Relaxed structures from a DFT study of the coincidence interface of Ru(0001) with β-Si3N4(0001)

They can include metastable forms and reference structures, such as a clean host or a free molecule. Learned potentials proposed many of the starting structures, and made any amorphous part.

A slab (N96Ru100Si72), relaxed in r2SCAN with the first 42 atoms held:
268
Lattice="13.5215 0 0 -6.7608 11.71 0 0 0 31.3754" pbc="T T F"
N 4.507 0 23.922
N 11.288 1.045 23.922
N 2.022 1.411 23.922
N 6.972 1.447 23.922
Si 5.202 1.634 23.922
Si -1.186 2.485 23.922
Si 9.506 3.688 23.922
N -2.254 3.903 23.922
N 4.528 4.949 23.922
N 8.783 5.315 23.922
N 0.211 5.35 23.922
Si -1.559 5.537 23.922
Si 5.575 6.388 23.922
Si 2.745 7.591 23.922
N 4.507 7.807 23.922
N -2.233 8.852 23.922
N 2.022 9.218 23.922
N 6.972 9.253 23.922
Si 5.202 9.44 23.922
Si -1.186 10.292 23.922
Si -4.016 11.495 23.922
N 9.014 0 25.375
Si 10.776 0.215 25.375
Si 7.947 1.418 25.375
Si 1.559 2.27 25.375
N -0.211 2.457 25.375
N 4.739 2.492 25.375
N 8.994 2.858 25.375
N 2.254 3.903 25.375
Si 4.016 4.119 25.375
Si 1.186 5.322 25.375
Si 8.32 6.173 25.375
N -2.022 6.395 25.375
N 6.549 6.36 25.375
N 2.233 6.761 25.375
N -4.507 7.807 25.375
Si -2.745 8.022 25.375
Si 7.947 9.225 25.375
Si 1.559 10.076 25.375
N -0.211 10.263 25.375
N 4.739 10.299 25.375
N -4.528 10.665 25.375
Ru 9.198 0.066 7.024
Ru 11.91 0.082 7.044
Ru 7.843 2.407 7.044
Ru 10.558 2.435 7.049
Ru 1.078 0.077 7.062
Ru 3.78 0.07 7.073
Ru 6.474 0.063 7.059
Ru -0.27 2.428 7.06
Ru 2.441 2.415 7.075
Ru 5.132 2.409 7.064
Ru 6.494 4.743 7.07
Ru -1.612 4.768 7.068
Ru 1.085 4.76 7.083
Ru 3.801 4.764 7.068
Ru 9.212 4.761 7.059
Ru -2.97 7.104 7.076
Ru -0.255 7.106 7.08
Ru 2.456 7.091 7.075
Ru 5.147 7.091 7.078
Ru 7.857 7.096 7.076
Ru -4.327 9.433 7.073
Ru -1.623 9.442 7.067
Ru 1.093 9.426 7.055
Ru 3.802 9.428 7.061
Ru 6.496 9.433 7.058
Ru 7.857 0.833 9.081
Ru -0.268 0.861 9.096
Ru 2.422 0.86 9.123
Ru 5.126 0.853 9.11
Ru 10.534 0.852 9.075
Ru -1.605 3.218 9.104
Ru 1.095 3.209 9.112
Ru 3.792 3.195 9.13
Ru 6.489 3.184 9.088
Ru 9.197 3.192 9.098
Ru -2.961 5.55 9.127
Ru 2.446 5.538 9.139
Ru 5.152 5.519 9.128
Ru 7.836 5.537 9.114
Ru -0.249 5.555 9.134
Ru -4.323 7.877 9.108
Ru -1.616 7.87 9.126
Ru 1.102 7.87 9.127
Ru 3.796 7.864 9.101
Ru 6.506 7.87 9.13
Ru -5.669 10.228 9.122
Ru -2.988 10.213 9.123
Ru -0.263 10.208 9.112
Ru 2.441 10.234 9.09
Ru 5.144 10.229 9.099
Ru 3.722 0.045 11.235
Ru 6.501 0.068 11.193
Ru 11.883 0.129 11.191
Ru -0.259 2.432 11.246
Ru 7.812 2.363 11.185
Ru 10.566 2.409 11.18
Ru 3.798 4.745 11.246
Ru 9.196 4.773 11.192
Ru -1.636 9.426 11.214
Ru 1.139 9.424 11.213
Ru 3.784 9.446 11.194
Ru 6.505 9.45 11.195
Ru 1.055 0.086 11.279
Ru 9.2 0.066 11.275
Ru 2.449 2.432 11.274
Ru 5.124 2.415 11.271
Ru 6.498 4.722 11.296
Ru -1.607 4.822 11.258
Ru 1.107 4.785 11.295
Ru -2.939 7.115 11.303
Ru -0.244 7.118 11.298
Ru 2.445 7.072 11.299
Ru 5.2 7.051 11.253
Ru 7.85 7.055 11.291
Ru -4.366 9.453 11.298
Ru 9.187 3.133 13.128
Ru 5.061 0.702 13.241
Ru -0.24 10.233 13.177
Ru 5.092 10.259 13.159
Ru -0.339 0.842 13.327
Ru 7.757 0.848 13.348
Ru 2.312 0.946 13.329
Ru 1.102 3.236 13.316
Ru -1.674 3.289 13.283
Ru -4.326 7.866 13.299
Ru 3.936 7.896 13.257
Ru 10.576 0.9 13.353
Ru 6.584 3.096 13.364
Ru 5.205 5.425 13.436
Ru 7.897 5.464 13.379
Ru -3.045 5.613 13.411
Ru -0.126 5.599 13.372
Ru -1.616 7.955 13.398
Ru 1.09 7.982 13.408
Ru 6.635 7.961 13.406
Ru -3.042 10.115 13.398
Ru 2.453 10.146 13.368
Ru -5.768 10.237 13.411
Ru 3.824 3.199 13.475
Ru 2.551 5.483 13.504
N 3.974 4.68 14.9
N 7.004 1.631 15.245
Si 5.8 6.735 15.21
N 11.297 0.988 15.317
Si 5.275 1.774 15.322
Si 9.52 3.651 15.328
N 8.937 5.306 15.264
Si 2.677 7.538 15.335
N -2.203 8.94 15.253
N 1.972 9.136 15.258
N 6.938 9.229 15.264
Si 5.187 9.52 15.329
Si -1.092 10.31 15.317
N 4.657 0.09 15.381
N 2.127 1.293 15.383
Si -1.185 2.332 15.381
N 11.311 3.778 15.406
N 0.084 5.318 15.386
Si -1.615 5.467 15.373
N 4.433 7.863 15.409
Si -3.885 11.462 15.365
N -4.492 7.811 16.547
Si 3.88 4.088 16.611
N 2.229 11.696 16.615
Si 10.734 0.169 16.716
Si 7.986 1.444 16.671
Si 1.55 2.216 16.701
N 4.739 2.568 16.741
N 2.162 3.855 16.675
Si 1.151 5.292 16.712
Si 8.371 6.19 16.655
N 6.593 6.383 16.697
Si -2.75 8.03 16.656
Si 7.985 9.211 16.669
Si 1.535 10.074 16.674
N -0.19 2.378 16.769
N 9.022 2.84 16.77
N -2.076 6.407 16.759
N 2.214 6.699 16.767
N -0.185 10.268 16.78
N 4.714 10.306 16.787
N -4.463 10.596 16.756
N 4.511 0.012 18.126
N 6.987 1.445 18.128
N -2.246 3.907 18.141
N 4.471 4.958 18.058
N 8.791 5.334 18.133
Si 5.541 6.363 18.118
N 4.513 7.796 18.127
N -2.251 8.849 18.139
N 2.03 9.221 18.14
N 6.996 9.239 18.133
N 11.248 1.04 18.164
N 2.03 1.402 18.177
Si 5.232 1.636 18.153
Si -1.22 2.459 18.182
Si 9.518 3.719 18.177
N 0.202 5.34 18.182
Si -1.544 5.532 18.184
Si 2.748 7.606 18.169
Si 5.231 9.413 18.18
Si -1.214 10.283 18.174
Si -4.004 11.511 18.181
Si 10.765 0.183 19.606
Si 7.97 1.426 19.584
Si 1.538 2.282 19.603
N -0.225 2.444 19.605
N 4.754 2.5 19.58
N 8.992 2.873 19.6
N 2.249 3.902 19.577
Si 4.002 4.102 19.552
Si 1.206 5.329 19.608
Si 8.291 6.186 19.579
N 6.526 6.331 19.561
N -2.022 6.393 19.609
N 2.236 6.768 19.603
N 9.009 7.802 19.557
Si -2.756 7.999 19.589
Si 7.974 9.231 19.59
Si 1.537 10.086 19.588
N -0.225 10.255 19.602
N 4.753 10.286 19.605
N -4.519 10.666 19.606
N 2.248 11.704 19.578
N 4.506 0.006 21.018
N 11.269 1.035 21.046
N 2.023 1.428 21.047
N 6.985 1.44 21.031
Si 5.225 1.622 21.026
Si -1.22 2.473 21.042
Si 9.507 3.721 21.037
N 11.264 3.904 21.026
N 4.507 4.94 21.01
N 0.223 5.341 21.05
N 8.776 5.333 21.03
Si -1.538 5.517 21.043
Si 5.542 6.373 21.016
Si 2.753 7.622 21.037
N 4.509 7.805 21.019
N -2.256 8.847 21.036
N 2.021 9.233 21.037
N 6.988 9.238 21.036
Si 5.227 9.416 21.041
Si -1.219 10.283 21.038
Si -4.009 11.526 21.041
N 6.532 6.354 22.444
N 9.012 -0.001 22.51
Si 10.771 0.177 22.492
Si 7.977 1.434 22.484
Si 1.529 2.293 22.491
N -0.223 2.457 22.458
N 4.749 2.486 22.45
N 8.995 2.87 22.456
N 2.255 3.905 22.509
Si 4.014 4.086 22.475
Si 1.221 5.338 22.492
Si 8.285 6.192 22.483
N -2.018 6.387 22.459
N 2.241 6.772 22.457
N 9.012 7.805 22.506
Si -2.751 7.986 22.487
Si 7.981 9.239 22.487
Si 1.527 10.096 22.486
N -0.225 10.262 22.455
N 4.746 10.287 22.457
N -4.522 10.674 22.458

A periodic cell (N96Ru150Si72), relaxed in r2SCAN with the first 67 atoms held:
318
Lattice="13.5215 0 0 -6.7608 11.71 0 0 0 24.551" pbc="T T T"
Ru 2.239 0.791 0.922
Ru -0.458 0.888 0.946
Ru 6.219 3.066 0.946
Ru -3.129 5.488 0.901
Ru -0.439 5.472 0.922
Ru 4.955 5.45 0.922
Ru 0.994 7.76 0.946
Ru 6.313 7.772 0.901
Ru -3.19 10.163 0.901
Ru 4.943 0.763 1.019
Ru -1.814 3.144 1.019
Ru 9.002 3.11 0.964
Ru 7.588 5.405 0.99
Ru -1.716 7.775 0.99
Ru 3.626 7.806 1.019
Ru -0.435 10.147 0.964
Ru -5.877 10.243 0.99
Ru 4.949 10.166 0.964
Ru 7.614 0.785 1.122
Ru 10.391 0.82 1.122
Ru 3.578 3.05 1.107
Ru 0.849 3.183 1.107
Ru 2.329 5.48 1.107
Ru -4.509 7.808 1.071
Ru 2.272 10.108 1.122
N 11.281 1.07 22.102
N 2.062 1.39 22.102
N 6.952 1.432 22.102
N 4.524 4.998 22.102
N 0.169 5.326 22.102
N 8.826 5.316 22.087
N -2.258 8.893 22.087
N 2.043 9.211 22.102
N 6.947 9.215 22.087
Si 5.22 1.648 22.237
Si -1.187 2.462 22.237
Si 9.542 3.704 22.163
Si -1.564 5.524 22.228
Si 5.562 6.399 22.228
Si 2.722 7.604 22.237
Si 5.194 9.401 22.163
Si -1.22 10.318 22.163
Si -4.004 11.5 22.228
N 4.496 0.027 22.293
N -2.228 3.9 22.293
N 4.487 7.787 22.293
N 9.012 0.001 23.5
Si 10.805 0.17 23.499
Si 7.97 1.469 23.499
N 8.973 2.833 23.487
N 2.252 3.904 23.497
Si 8.374 6.158 23.515
N -4.509 7.808 23.467
Si -2.762 8.08 23.515
Si 7.903 9.185 23.515
Si 1.502 10.075 23.499
N -0.181 10.261 23.487
N 4.724 10.329 23.487
Si 1.596 2.174 23.565
Si 4.078 4.202 23.565
Si 1.081 5.337 23.565
N -0.166 2.264 23.656
N 4.881 2.631 23.656
N -2.11 6.414 23.663
N 6.605 6.427 23.663
N 2.04 6.819 23.656
N -4.501 10.583 23.663
Ru 7.648 3.891 3.044
Ru 10.34 3.921 3.017
Ru 9.01 6.202 3.037
Ru -3.118 8.609 3.037
Ru -0.435 8.585 3.044
Ru 4.983 8.601 3.017
Ru 7.623 8.612 3.037
Ru -1.807 10.901 3.017
Ru 6.302 10.948 3.044
Ru 0.912 1.542 3.061
Ru 3.595 1.507 3.09
Ru 6.287 1.569 3.068
Ru 8.99 1.58 3.145
Ru 11.733 1.578 3.068
Ru -0.496 3.94 3.09
Ru 2.252 3.904 3.098
Ru 4.967 3.926 3.061
Ru -1.827 6.237 3.129
Ru 0.876 6.245 3.061
Ru 3.656 6.266 3.09
Ru 6.311 6.271 3.129
Ru 2.257 8.567 3.068
Ru -4.49 10.916 3.129
Ru 0.895 10.902 3.145
Ru 3.63 10.941 3.145
Ru -0.454 0.785 5.213
Ru 2.248 0.78 5.195
Ru 4.963 0.775 5.222
Ru 7.646 0.78 5.217
Ru 10.371 0.795 5.217
Ru 0.885 3.117 5.21
Ru 3.617 3.115 5.21
Ru 6.306 3.121 5.213
Ru 9.015 3.144 5.206
Ru 11.707 3.121 5.222
Ru -0.452 5.47 5.195
Ru 2.253 5.482 5.21
Ru 4.959 5.464 5.195
Ru 7.667 5.458 5.189
Ru 10.356 5.456 5.206
Ru -4.509 7.808 5.192
Ru -1.802 7.817 5.189
Ru 0.902 7.807 5.213
Ru 3.606 7.817 5.222
Ru 6.304 7.82 5.206
Ru -3.144 10.147 5.206
Ru -0.472 10.142 5.206
Ru 2.26 10.138 5.217
Ru 4.972 10.137 5.206
Ru 7.651 10.148 5.189
Ru 2.252 3.904 7.314
Ru 7.67 3.901 7.339
Ru 10.371 3.888 7.343
Ru 9.017 6.263 7.32
Ru -3.174 8.584 7.32
Ru -0.455 8.599 7.339
Ru 4.939 8.591 7.343
Ru 7.673 8.576 7.32
Ru -1.794 10.944 7.343
Ru 6.3 10.923 7.339
Ru 11.735 1.55 7.363
Ru 0.898 1.569 7.361
Ru 3.608 1.582 7.365
Ru 6.31 1.585 7.363
Ru 9.018 1.565 7.358
Ru -0.438 3.891 7.365
Ru 4.951 3.899 7.361
Ru 0.906 6.245 7.361
Ru 3.585 6.24 7.365
Ru 6.315 6.241 7.353
Ru -1.803 6.255 7.353
Ru 2.232 8.579 7.363
Ru -4.517 10.927 7.353
Ru 0.894 10.934 7.358
Ru 3.603 10.924 7.358
Ru 2.248 0.804 9.433
Ru -0.432 5.458 9.433
Ru 4.939 5.451 9.433
Ru 7.724 5.456 9.426
Ru 10.353 5.468 9.422
Ru 6.316 7.817 9.422
Ru -1.828 7.868 9.426
Ru -3.153 10.138 9.422
Ru 7.62 10.1 9.426
Ru -0.43 0.746 9.522
Ru 7.666 0.795 9.487
Ru 10.373 0.77 9.487
Ru 4.963 0.852 9.485
Ru -1.747 3.083 9.485
Ru 0.901 3.091 9.54
Ru 3.631 3.142 9.54
Ru 9.015 3.114 9.486
Ru 6.327 3.162 9.522
Ru 2.222 5.481 9.54
Ru -4.509 7.808 9.512
Ru 0.857 7.806 9.522
Ru 3.539 7.778 9.485
Ru 2.237 10.148 9.487
Ru -0.445 10.157 9.486
Ru 4.946 10.152 9.486
Ru -1.846 6.281 11.383
Ru 6.359 6.265 11.383
Ru -4.518 10.877 11.383
Ru 9.041 1.506 11.537
Ru 2.252 3.904 11.533
Ru 10.498 3.914 11.493
Ru 4.897 8.468 11.493
Ru 3.541 10.934 11.537
Ru -1.88 11.041 11.493
Ru 0.934 10.983 11.537
Ru 11.722 1.42 11.554
Ru 0.969 1.506 11.626
Ru 6.429 1.638 11.554
Ru 3.562 1.654 11.648
Ru -0.353 3.895 11.648
Ru 4.97 3.993 11.626
Ru 7.682 4.006 11.603
Ru 0.816 6.214 11.626
Ru 3.545 6.165 11.648
Ru 9.04 6.181 11.577
Ru -3.114 8.645 11.577
Ru -0.552 8.557 11.603
Ru 7.59 8.597 11.577
Ru 2.126 8.655 11.554
Ru 6.385 10.861 11.603
N 2.095 1.389 13.498
N 4.509 5.027 13.498
N 0.151 5.298 13.498
N 8.665 5.286 13.5
N -2.151 8.768 13.5
N 7.002 9.369 13.5
N 11.307 1.211 13.594
N 6.817 1.384 13.594
Si 5.108 1.552 13.603
Si -1.213 2.607 13.603
Si 9.377 3.723 13.585
N 11.14 3.977 13.63
Si -1.583 5.59 13.557
Si 5.628 6.382 13.557
Si 2.86 7.554 13.603
N 4.63 7.88 13.63
N 2.152 9.119 13.594
Si 5.293 9.535 13.585
Si -1.154 10.165 13.585
Si -4.052 11.451 13.557
N -2.255 11.566 13.63
N 9.012 0.001 14.829
N 2.252 3.904 14.797
Si 10.764 0.256 14.903
Si 7.916 1.39 14.903
Si 1.566 2.295 14.896
Si 3.988 4.115 14.896
Si 1.201 5.303 14.896
Si 8.277 6.206 14.915
N -4.509 7.808 14.852
Si -2.754 7.972 14.915
Si 7.993 9.245 14.915
Si 1.597 10.067 14.903
N -0.18 2.518 15
N 4.668 2.492 15
N 8.933 2.831 14.984
N -2.046 6.391 15.021
N 6.554 6.383 15.021
N 2.267 6.703 15
N -0.159 10.227 14.984
N 4.742 10.365 14.984
N -4.514 10.649 15.021
N 4.516 0.003 16.388
N 11.267 1.057 16.391
N 2.02 1.432 16.375
N 6.971 1.426 16.391
Si 5.22 1.624 16.42
Si -1.208 2.474 16.42
Si 9.496 3.712 16.395
N 11.262 3.895 16.388
N 4.509 4.94 16.375
N 0.226 5.341 16.375
N 8.78 5.33 16.368
Si -1.536 5.509 16.421
Si 5.535 6.382 16.421
Si 2.742 7.616 16.42
N 4.499 7.816 16.388
N -2.247 8.845 16.368
N 2.039 9.231 16.391
N 6.983 9.248 16.368
Si 5.224 9.437 16.395
Si -1.204 10.274 16.395
Si -4.005 11.532 16.421
N 9.012 0.001 17.809
Si 10.77 0.195 17.817
Si 7.966 1.426 17.817
Si 1.537 2.288 17.817
N 8.994 2.868 17.833
N 2.252 3.904 17.8
Si 4.009 4.093 17.817
Si 1.21 5.332 17.817
Si 8.294 6.192 17.807
N -4.509 7.808 17.797
Si -2.751 7.994 17.807
Si 7.972 9.237 17.807
Si 1.541 10.092 17.817
N -0.222 10.262 17.833
N 4.743 10.293 17.833
N -0.222 2.46 17.86
N 4.74 2.484 17.86
N -2.016 6.381 17.856
N 6.531 6.362 17.856
N 2.238 6.769 17.86
N -4.52 10.68 17.856
N 8.774 5.326 19.247
N -2.241 8.842 19.247
N 6.983 9.255 19.247
N 4.503 0.003 19.309
N 11.285 1.036 19.261
N 2.015 1.424 19.263
N 6.98 1.452 19.261
Si 5.219 1.621 19.307
Si -1.209 2.476 19.307
Si 9.511 3.716 19.27
N -2.253 3.905 19.309
N 4.519 4.94 19.263
N 0.222 5.35 19.263
Si -1.539 5.521 19.303
Si 5.547 6.379 19.303
Si 2.745 7.616 19.307
N 4.505 7.805 19.309
N 2.011 9.226 19.261
Si 5.219 9.422 19.27
Si -1.214 10.285 19.27
Si -4.014 11.524 19.303
N 9.012 0.001 20.721
Si 10.776 0.182 20.69
Si 7.974 1.438 20.69
Si 1.537 2.286 20.7
N 9.016 2.868 20.702
N 2.252 3.904 20.723
Si 4.01 4.095 20.7
Si 1.208 5.332 20.7
Si 8.295 6.195 20.679
N -2.03 6.382 20.748
N 6.538 6.374 20.748
N -4.509 7.808 20.699
Si -2.754 7.993 20.679
Si 7.974 9.235 20.679
Si 1.527 10.094 20.69
N -0.233 10.281 20.702
N 4.732 10.274 20.702
N -4.514 10.667 20.748
N -0.218 2.463 20.752
N 4.735 2.486 20.752
N 2.238 6.764 20.752

A periodic cell (N96Ru149Si72), relaxed in r2SCAN with the first 67 atoms held:
317
Lattice="13.5215 0 0 -6.7608 11.71 0 0 0 24.551" pbc="T T T"
Ru 2.24 0.791 0.922
Ru -0.457 0.888 0.946
Ru 6.22 3.066 0.946
Ru -3.128 5.488 0.901
Ru -0.438 5.472 0.922
Ru 4.956 5.45 0.922
Ru 0.995 7.76 0.946
Ru 6.314 7.772 0.901
Ru -3.189 10.163 0.901
Ru 4.944 0.763 1.019
Ru -1.814 3.144 1.019
Ru 9.002 3.11 0.964
Ru 7.589 5.405 0.99
Ru -1.715 7.775 0.99
Ru 3.627 7.806 1.019
Ru -0.434 10.147 0.964
Ru -5.876 10.243 0.99
Ru 4.95 10.166 0.964
Ru 7.615 0.785 1.122
Ru 10.392 0.82 1.122
Ru 3.579 3.05 1.107
Ru 0.85 3.183 1.107
Ru 2.329 5.48 1.107
Ru -4.508 7.808 1.071
Ru 2.273 10.108 1.122
N 11.282 1.07 22.102
N 2.063 1.39 22.102
N 6.953 1.432 22.102
N 4.525 4.998 22.102
N 0.17 5.326 22.102
N 8.827 5.316 22.087
N -2.257 8.893 22.087
N 2.044 9.211 22.102
N 6.948 9.215 22.087
Si 5.221 1.648 22.237
Si -1.186 2.462 22.237
Si 9.543 3.704 22.163
Si -1.563 5.524 22.228
Si 5.563 6.399 22.228
Si 2.723 7.604 22.237
Si 5.194 9.401 22.163
Si -1.219 10.318 22.163
Si -4.003 11.5 22.228
N 4.497 0.027 22.293
N -2.227 3.9 22.293
N 4.488 7.787 22.293
N 9.013 0.001 23.5
Si 10.806 0.17 23.499
Si 7.971 1.469 23.499
N 8.974 2.833 23.487
N 2.253 3.904 23.497
Si 8.375 6.158 23.515
N -4.508 7.808 23.467
Si -2.761 8.08 23.515
Si 7.904 9.185 23.515
Si 1.502 10.075 23.499
N -0.18 10.261 23.487
N 4.724 10.329 23.487
Si 1.597 2.174 23.565
Si 4.079 4.202 23.565
Si 1.082 5.337 23.565
N -0.165 2.264 23.656
N 4.882 2.631 23.656
N -2.109 6.414 23.663
N 6.606 6.427 23.663
N 2.041 6.818 23.656
N -4.501 10.583 23.663
Ru 7.648 3.89 3.045
Ru 10.341 3.921 3.019
Ru 9.011 6.203 3.038
Ru -3.118 8.608 3.038
Ru -0.433 8.584 3.045
Ru 4.984 8.601 3.019
Ru 7.625 8.612 3.038
Ru -1.807 10.901 3.019
Ru 6.303 10.949 3.045
Ru 0.915 1.541 3.059
Ru 3.593 1.505 3.087
Ru 6.287 1.569 3.069
Ru 8.991 1.58 3.145
Ru 11.734 1.578 3.069
Ru -0.495 3.943 3.087
Ru 2.253 3.904 3.106
Ru 4.968 3.928 3.059
Ru -1.824 6.235 3.134
Ru 0.875 6.244 3.059
Ru 3.66 6.265 3.087
Ru 6.309 6.269 3.134
Ru 2.257 8.566 3.069
Ru -4.489 10.919 3.134
Ru 0.896 10.903 3.145
Ru 3.631 10.941 3.145
Ru 2.249 0.782 5.213
Ru 4.964 0.774 5.222
Ru 7.646 0.781 5.217
Ru 10.372 0.795 5.217
Ru 13.068 0.782 5.212
Ru 0.888 3.117 5.211
Ru 3.616 3.117 5.211
Ru 6.309 3.122 5.212
Ru 9.018 3.143 5.203
Ru 11.707 3.122 5.222
Ru -0.45 5.469 5.213
Ru 2.253 5.48 5.211
Ru 4.959 5.462 5.213
Ru 7.668 5.458 5.192
Ru 10.357 5.455 5.207
Ru -4.508 7.808 5.193
Ru -1.801 7.817 5.192
Ru 0.902 7.809 5.212
Ru 3.608 7.818 5.222
Ru 6.304 7.82 5.207
Ru -3.143 10.148 5.207
Ru -0.471 10.144 5.203
Ru 2.261 10.137 5.217
Ru 4.972 10.136 5.203
Ru 7.651 10.148 5.192
Ru 2.253 3.904 7.346
Ru 7.672 3.9 7.338
Ru 10.374 3.888 7.345
Ru 9.018 6.264 7.322
Ru -3.174 8.584 7.322
Ru -0.453 8.601 7.338
Ru 4.938 8.589 7.345
Ru 7.674 8.575 7.322
Ru -1.794 10.946 7.345
Ru 6.299 10.923 7.338
Ru 11.737 1.548 7.371
Ru 0.899 1.568 7.36
Ru 3.61 1.583 7.364
Ru 6.312 1.587 7.371
Ru 9.02 1.567 7.359
Ru -0.436 3.89 7.364
Ru 4.952 3.901 7.36
Ru 0.906 6.245 7.36
Ru 3.584 6.24 7.364
Ru 6.315 6.241 7.36
Ru -1.802 6.254 7.36
Ru 2.23 8.579 7.371
Ru -4.516 10.928 7.36
Ru 0.893 10.934 7.359
Ru 3.605 10.922 7.359
Ru 2.248 0.81 9.447
Ru 4.935 5.448 9.447
Ru -0.425 5.456 9.447
Ru 7.726 5.453 9.428
Ru 10.354 5.466 9.421
Ru 6.315 7.818 9.421
Ru -1.825 7.871 9.428
Ru -3.151 10.139 9.421
Ru 7.617 10.1 9.428
Ru 13.088 0.744 9.513
Ru 7.671 0.797 9.489
Ru 10.373 0.766 9.489
Ru 4.972 0.86 9.479
Ru -1.743 3.071 9.479
Ru 0.95 3.111 9.528
Ru 9.027 3.121 9.488
Ru 3.591 3.173 9.528
Ru 6.332 3.159 9.513
Ru 2.216 5.429 9.528
Ru -4.508 7.808 9.517
Ru 0.859 7.81 9.513
Ru 3.529 7.782 9.479
Ru 4.948 10.139 9.488
Ru -0.456 10.163 9.488
Ru 2.235 10.151 9.489
Ru -1.862 6.293 11.392
Ru 6.378 6.274 11.392
Ru -4.519 10.857 11.392
Ru 9.044 1.507 11.543
Ru 10.557 3.914 11.504
Ru 4.869 8.417 11.504
Ru 3.541 10.932 11.543
Ru 0.933 10.985 11.543
Ru -1.908 11.092 11.504
Ru 11.723 1.415 11.556
Ru 0.968 1.508 11.619
Ru 6.434 1.641 11.556
Ru 3.562 1.696 11.617
Ru -0.315 3.874 11.617
Ru 4.97 3.99 11.619
Ru 7.644 4.011 11.602
Ru 3.51 6.143 11.617
Ru 0.82 6.215 11.619
Ru 9.043 6.167 11.575
Ru -0.536 8.52 11.602
Ru 7.577 8.603 11.575
Ru -3.102 8.654 11.575
Ru 2.122 8.657 11.556
Ru 6.41 10.892 11.602
N 2.093 1.425 13.484
N 4.48 5.007 13.484
N 0.184 5.282 13.484
N 8.669 5.287 13.499
N -2.153 8.77 13.499
N 7.003 9.366 13.499
N 11.313 1.209 13.59
N 6.817 1.388 13.59
Si 5.105 1.567 13.598
Si -1.198 2.603 13.598
Si 9.389 3.731 13.574
N 11.16 3.976 13.623
Si -1.549 5.585 13.556
Si 5.609 6.357 13.556
Si 2.851 7.543 13.598
N 4.622 7.865 13.623
N 2.149 9.116 13.59
Si 5.295 9.521 13.574
Si -1.166 10.171 13.574
Si -4.063 11.482 13.556
N -2.263 11.583 13.623
N 9.013 0.001 14.822
Si 10.766 0.252 14.897
Si 7.919 1.394 14.897
Si 1.57 2.307 14.9
N 2.253 3.904 14.863
Si 3.977 4.112 14.9
Si 1.211 5.294 14.9
Si 8.273 6.207 14.912
N -4.508 7.808 14.852
Si -2.752 7.967 14.912
Si 7.997 9.249 14.912
Si 1.594 10.067 14.897
N -0.178 2.517 15.001
N 4.669 2.494 15.001
N 8.94 2.833 14.972
N -2.031 6.39 15.014
N 6.547 6.371 15.014
N 2.266 6.703 15.001
N -0.164 10.232 14.972
N 4.742 10.358 14.972
N -4.519 10.662 15.014
N 4.516 0.002 16.386
N 11.268 1.054 16.387
N 2.021 1.431 16.377
N 6.974 1.428 16.387
Si 5.221 1.624 16.418
Si -1.207 2.474 16.418
Si 9.498 3.713 16.389
N 11.263 3.895 16.386
N 4.51 4.94 16.377
N 0.226 5.342 16.377
N 8.779 5.331 16.365
Si -1.532 5.509 16.42
Si 5.535 6.379 16.42
Si 2.743 7.616 16.418
N 4.5 7.816 16.386
N -2.246 8.844 16.365
N 2.037 9.232 16.387
N 6.985 9.249 16.365
Si 5.225 9.435 16.389
Si -1.204 10.275 16.389
Si -4.006 11.535 16.42
N 9.013 0.001 17.806
Si 10.771 0.194 17.814
Si 7.967 1.427 17.814
Si 1.539 2.289 17.818
N 8.996 2.868 17.828
N 2.253 3.904 17.817
Si 4.008 4.094 17.818
Si 1.21 5.33 17.818
Si 8.296 6.192 17.805
N -4.508 7.808 17.796
Si -2.75 7.994 17.805
Si 7.973 9.237 17.805
Si 1.541 10.092 17.814
N -0.222 10.262 17.828
N 4.744 10.293 17.828
N -0.222 2.459 17.859
N 4.741 2.484 17.859
N -2.017 6.381 17.855
N 6.532 6.364 17.855
N 2.238 6.77 17.859
N -4.518 10.678 17.855
N 8.774 5.326 19.246
N -2.24 8.842 19.246
N 6.984 9.255 19.246
N 4.504 0.003 19.308
N 11.285 1.035 19.259
N 2.015 1.422 19.264
N 6.981 1.452 19.259
Si 5.22 1.621 19.305
Si -1.209 2.476 19.305
Si 9.512 3.715 19.267
N -2.252 3.905 19.308
N 4.521 4.94 19.264
N 0.222 5.351 19.264
Si -1.539 5.521 19.302
Si 5.548 6.38 19.302
Si 2.746 7.616 19.305
N 4.505 7.805 19.308
N 2.012 9.226 19.259
Si 5.22 9.422 19.267
Si -1.213 10.286 19.267
Si -4.013 11.523 19.302
N 9.013 0.001 20.721
Si 10.777 0.182 20.688
Si 7.975 1.438 20.688
Si 1.538 2.286 20.7
N 9.017 2.868 20.7
N 2.253 3.904 20.728
Si 4.011 4.095 20.7
Si 1.208 5.332 20.7
Si 8.296 6.195 20.677
N -2.03 6.382 20.748
N 6.539 6.375 20.748
N -4.508 7.808 20.699
Si -2.753 7.993 20.677
Si 7.975 9.235 20.677
Si 1.527 10.094 20.688
N -0.232 10.281 20.7
N 4.733 10.274 20.7
N -4.512 10.667 20.748
N -0.218 2.463 20.752
N 4.736 2.486 20.752
N 2.239 6.765 20.752
